Relaxed point defects in AgCuIn2Te2Se2 (C2)

Each is one defect in a periodic cell, named by the atoms that it adds and removes. Nearby atoms may have rearranged, and its site needn't be the most stable one. Unless it was free, the lattice is the bulk crystal's, which may come from another functional.

One interstitial O atom (Ag6Cu6In12OSe12Te12, charge +1, atomic moments summing to 0.8 μB), loosely relaxed in r2SCAN+rVV10:
49
Lattice="-4.281 6.1016 8.742 -4.281 -6.1016 8.742 8.6203 0 8.6928" pbc="T T T"
In 0.011 0.036 4.329
Ag 4.283 -0.002 4.381
Cu -2.067 -2.749 6.501
Se -0.034 -1.457 6.485
In -2.093 3.276 6.522
Te -2.135 -4.329 8.525
Te 2.092 1.724 8.535
Ag -0.026 -0.07 8.72
In 4.283 0.037 8.664
Ag -4.3 -6.056 8.779
Te -2.033 1.786 8.88
Se -4.14 -1.781 10.304
Se 4.309 -1.467 10.807
In -1.787 -2.953 10.949
Cu 2.301 -2.773 10.908
In 2.112 3.222 10.874
Cu -2.087 3.323 10.926
Se -4.11 4.64 10.932
Se -0.087 4.668 10.903
Se 0.307 -1.411 10.958
O -5.23 -1.403 11.705
Te 2.126 -4.342 12.925
Te -2.208 1.666 12.878
Te 6.374 1.66 12.934
Ag 4.205 -0.073 13.01
In 0.051 0.072 13.12
Te -6.411 1.775 13.239
Te -2.087 -4.341 13.305
Ag -4.356 0.024 13.298
Te 2.225 1.791 13.254
Se 4.497 -1.472 15.199
Se -0.006 -1.45 15.246
In -2.1 3.195 15.226
Se 4.291 4.696 15.246
In 2.225 -2.86 15.285
Cu -2.026 -2.756 15.316
Cu 2.247 3.397 15.261
Se 0.15 4.613 15.283
Se -4.093 -1.505 15.363
In 4.372 0.207 17.216
Te 2.109 1.759 17.231
Ag -0.01 -0.003 17.438
In -4.262 0.033 17.474
Te -2.085 1.765 17.62
Te 2.177 -4.343 17.675
Se 0.04 -1.431 19.642
In 2.264 3.248 19.58
Cu 2.046 -2.76 19.762
In 0.027 0.048 21.804

One interstitial Ni atom (Ag6Cu6In12NiSe12Te12, charge +2, atomic moments summing to 1.7 μB), loosely relaxed in r2SCAN+rVV10:
49
Lattice="-4.281 6.1016 8.742 -4.281 -6.1016 8.742 8.6203 0 8.6928" pbc="T T T"
In -0.04 0.048 4.386
Ag 4.262 0.015 4.424
In -2.28 3.228 6.347
Se -0.076 -1.449 6.549
Cu -2.09 -2.778 6.571
Ni -0.005 2.463 7.509
Te -2.21 -4.38 8.567
Te 2.216 1.764 8.626
In 4.379 -0.096 8.667
In -4.224 -0.006 8.69
Ag -0.022 0.049 8.738
Ag 8.563 -0.023 8.741
Te -2.096 1.899 8.907
Cu 2.172 -2.755 10.848
Se -4.348 -1.49 10.841
Se 4.252 -1.522 10.847
In -2.104 -2.887 10.914
Se 0.132 -1.452 10.889
Se -0.059 4.665 10.948
In 2.187 3.288 10.999
Cu -2.104 3.397 11.017
Se -4.168 4.642 10.983
Te 6.371 1.708 12.742
Te 2.087 -4.337 12.859
Te -2.241 1.683 12.907
Ag -4.354 -0.111 13.058
Ag 4.284 -0.096 13.06
In 0 0.044 13.055
Te -2.112 -4.348 13.297
Te -6.373 1.715 13.313
Te 2.227 1.696 13.271
In 2.178 -2.879 15.22
Se -0.052 -1.446 15.225
Se 4.201 4.689 15.222
Cu -2.07 -2.76 15.324
Se 4.473 -1.512 15.253
In -2.137 3.192 15.254
Cu 2.216 3.302 15.274
Se 0.148 4.554 15.257
Se -4.153 -1.465 15.386
Te 2.211 1.709 17.27
Ag 0.062 -0.021 17.449
Te 2.188 -4.364 17.569
In -4.275 0.077 17.559
Te -2.042 1.723 17.613
Cu 2.204 -2.728 19.539
In 2.232 3.185 19.638
Se 0.164 -1.443 19.667
In 0.001 0.085 21.798

One interstitial Ni atom (Ag6Cu6In12NiSe12Te12, charge +4), relaxed in r2SCAN+rVV10:
49
Lattice="-4.281 6.1016 8.742 -4.281 -6.1016 8.742 8.6203 0 8.6928" pbc="T T T"
Ag 4.245 -0.011 4.333
In 0.003 0.102 4.356
Cu -2.06 -2.733 6.523
Se -0.043 -1.423 6.505
In -2.122 3.281 6.506
Te -2.265 -4.31 8.531
Te 2.223 1.688 8.572
In 4.32 -0.215 8.667
Ag -0.062 -0.038 8.715
In -4.251 0.063 8.707
Te -2.054 1.796 8.858
Cu 2.2 -2.746 10.823
Cu -2.14 3.399 10.848
In -2.105 -2.837 10.909
Se 4.275 -1.528 10.895
Se -4.343 -1.428 10.863
Se 0.174 -1.445 10.909
Se -4.166 4.716 10.92
Se -0.105 4.686 10.856
In 2.08 3.247 10.972
Te 2.087 -4.372 12.794
Te -2.222 1.76 12.818
Te 6.419 1.786 12.841
Ag 4.355 -0.013 13.036
In -0.038 0.078 13.049
Ag -4.255 -0.079 13.117
Te -2.053 -4.3 13.285
Te -6.318 1.711 13.294
Te 2.244 1.691 13.259
In 2.307 -2.825 15.089
Se 4.527 -1.432 15.237
In -2.122 3.199 15.198
Cu 2.242 3.317 15.226
Se 0.172 4.562 15.189
Se 4.217 4.68 15.237
Cu -2.04 -2.763 15.349
Se -4.1 -1.478 15.321
Se 0.001 -1.468 15.293
Te 2.159 1.748 17.241
Ag 4.214 -6.02 17.439
In -4.338 0.067 17.422
Te 2.01 -4.219 17.527
Ni -0.195 -2.658 17.509
Ag 0.031 0.037 17.481
Te -2.107 1.751 17.572
Cu 2.261 -2.705 19.603
Se 0.163 -1.494 19.639
In 2.269 3.203 19.633
In 0.028 0.113 21.859

One interstitial Ni atom (Ag6Cu6In12NiSe12Te12), loosely relaxed in r2SCAN+rVV10:
49
Lattice="-4.281 6.1016 8.742 -4.281 -6.1016 8.742 8.6203 0 8.6928" pbc="T T T"
In -0.02 0.014 4.294
Se -0.083 -1.502 6.431
Cu -2.148 -2.764 6.49
In -2.185 3.177 6.462
Te -2.257 -4.328 8.519
Te 2.039 1.647 8.484
Ag -0.06 -0.186 8.706
In 4.289 0.012 8.728
In -4.292 0.024 8.781
Te -2.074 1.704 8.84
Ni 0.424 3.87 9.01
Cu 2.23 -2.723 10.844
Cu -2.053 3.319 10.819
In 2.172 3.282 10.822
In -2.143 -2.883 10.894
Se -4.363 -1.458 10.944
Se 0.132 -1.515 10.946
Se 4.28 -1.466 10.891
Se -4.155 4.566 10.921
Se -0.16 4.733 11.064
Te 2.149 -4.336 12.844
Te 6.388 1.691 12.806
Te -2.202 1.703 12.854
In 0.015 0.04 13.062
Ag 4.262 -0.047 13.125
Ag -4.287 -0.064 13.226
Te 2.204 1.751 13.161
Te -2.148 -4.336 13.259
Te -6.388 1.697 13.262
Ag 0.018 -5.956 13.368
In 2.186 -2.875 15.22
Se -0.048 -1.454 15.222
In -2.104 3.231 15.184
Cu 2.231 3.293 15.212
Se 4.235 4.633 15.211
Cu -2.073 -2.748 15.328
Se 4.434 -1.476 15.309
Se 0.177 4.575 15.331
Se -4.197 -1.568 15.456
Te 2.131 1.71 17.225
Ag -0.007 -0.043 17.472
Ag 4.272 6.053 17.459
Te 2.195 -4.36 17.573
In -4.292 0.222 17.579
Te -2.033 1.803 17.574
Cu 2.235 -2.768 19.588
Se 0.181 -1.491 19.65
In 2.203 3.182 19.587
In 0.024 0.013 21.792

One interstitial Ni atom (Ag6Cu6In12NiSe12Te12, charge +1, atomic moments summing to 0.9 μB), loosely relaxed in r2SCAN+rVV10:
49
Lattice="-4.281 6.1016 8.742 -4.281 -6.1016 8.742 8.6203 0 8.6928" pbc="T T T"
Ag 4.249 0.015 4.438
In -0.028 0.057 4.387
In -2.282 3.181 6.367
Se -0.071 -1.447 6.536
Cu -2.081 -2.787 6.564
Ni -0.029 2.545 7.535
Te -2.201 -4.389 8.561
Te 2.209 1.743 8.608
In 4.372 -0.082 8.69
In -4.23 -0.008 8.675
Ag -0.031 0.064 8.723
Ag 8.563 -0.03 8.75
Te -2.122 1.885 8.915
Se -4.34 -1.496 10.825
In -2.091 -2.891 10.896
Cu 2.175 -2.744 10.856
Se 4.273 -1.526 10.857
Se 0.138 -1.442 10.891
In 2.181 3.257 10.981
Cu -2.095 3.401 11.014
Se -4.164 4.638 10.993
Se -0.048 4.665 10.953
Te 6.367 1.702 12.735
Te 2.09 -4.346 12.857
Te -2.232 1.694 12.913
Ag -4.349 -0.103 13.036
Ag 4.267 -0.086 13.063
In -0.007 0.033 13.063
Te -2.116 -4.326 13.293
Te -6.379 1.703 13.308
Te 2.21 1.699 13.279
In 2.19 -2.884 15.211
Se -0.042 -1.456 15.231
Se 4.482 -1.519 15.25
Se 4.214 4.678 15.223
Cu -2.084 -2.738 15.343
In -2.14 3.195 15.258
Cu 2.215 3.31 15.275
Se 0.143 4.558 15.278
Se -4.151 -1.43 15.363
Te 2.206 1.71 17.274
Ag 0.057 -0.019 17.454
Te 2.191 -4.367 17.558
In -4.262 0.07 17.554
Te -2.044 1.73 17.62
Cu 2.203 -2.73 19.534
In 2.244 3.177 19.637
Se 0.152 -1.46 19.665
In 0.003 0.067 21.796

One interstitial Ni atom (Ag6Cu6In12NiSe12Te12, charge +3, atomic moments summing to 0.9 μB), loosely relaxed in r2SCAN+rVV10:
49
Lattice="-4.281 6.1016 8.742 -4.281 -6.1016 8.742 8.6203 0 8.6928" pbc="T T T"
In -0.033 0.022 4.393
Ag 4.293 0.005 4.402
In -2.388 3.314 6.37
Cu -2.109 -2.758 6.57
Se -0.092 -1.444 6.572
Ni 0.075 2.269 7.407
Te -2.208 -4.364 8.574
In 4.416 -0.101 8.648
In -4.234 -0.034 8.69
Te 2.262 1.812 8.653
Ag 0.037 0.008 8.771
Ag 8.578 0.003 8.758
Te -2.076 1.878 8.841
Cu 2.176 -2.747 10.824
Se 4.249 -1.515 10.83
In -2.119 -2.897 10.942
Se -4.357 -1.487 10.86
Se 0.116 -1.464 10.914
Se -0.094 4.643 10.945
In 2.181 3.32 11.036
Cu -2.123 3.359 10.966
Se -4.175 4.642 10.978
Te 2.072 -4.313 12.842
Te 6.396 1.735 12.79
Te -2.244 1.694 12.897
Ag 4.323 -0.078 13.026
Ag -4.313 -0.134 13.082
In -0.002 0.059 13.06
Te -2.098 -4.373 13.317
Te -6.334 1.709 13.339
Te 2.245 1.693 13.278
In 2.161 -2.876 15.219
Se 4.446 -1.504 15.231
Se -0.056 -1.428 15.224
Se 0.123 4.556 15.244
Se 4.106 4.759 15.218
Cu -2.047 -2.765 15.286
In -2.162 3.186 15.266
Cu 2.191 3.296 15.272
Se -4.207 -1.517 15.413
Te 2.233 1.72 17.275
Ag 0.11 -0.01 17.434
Te 2.19 -4.341 17.582
In -4.289 0.069 17.573
Te -2.028 1.702 17.613
Cu 2.195 -2.718 19.572
Se 0.16 -1.421 19.669
In 2.228 3.177 19.655
In 0 0.133 21.772
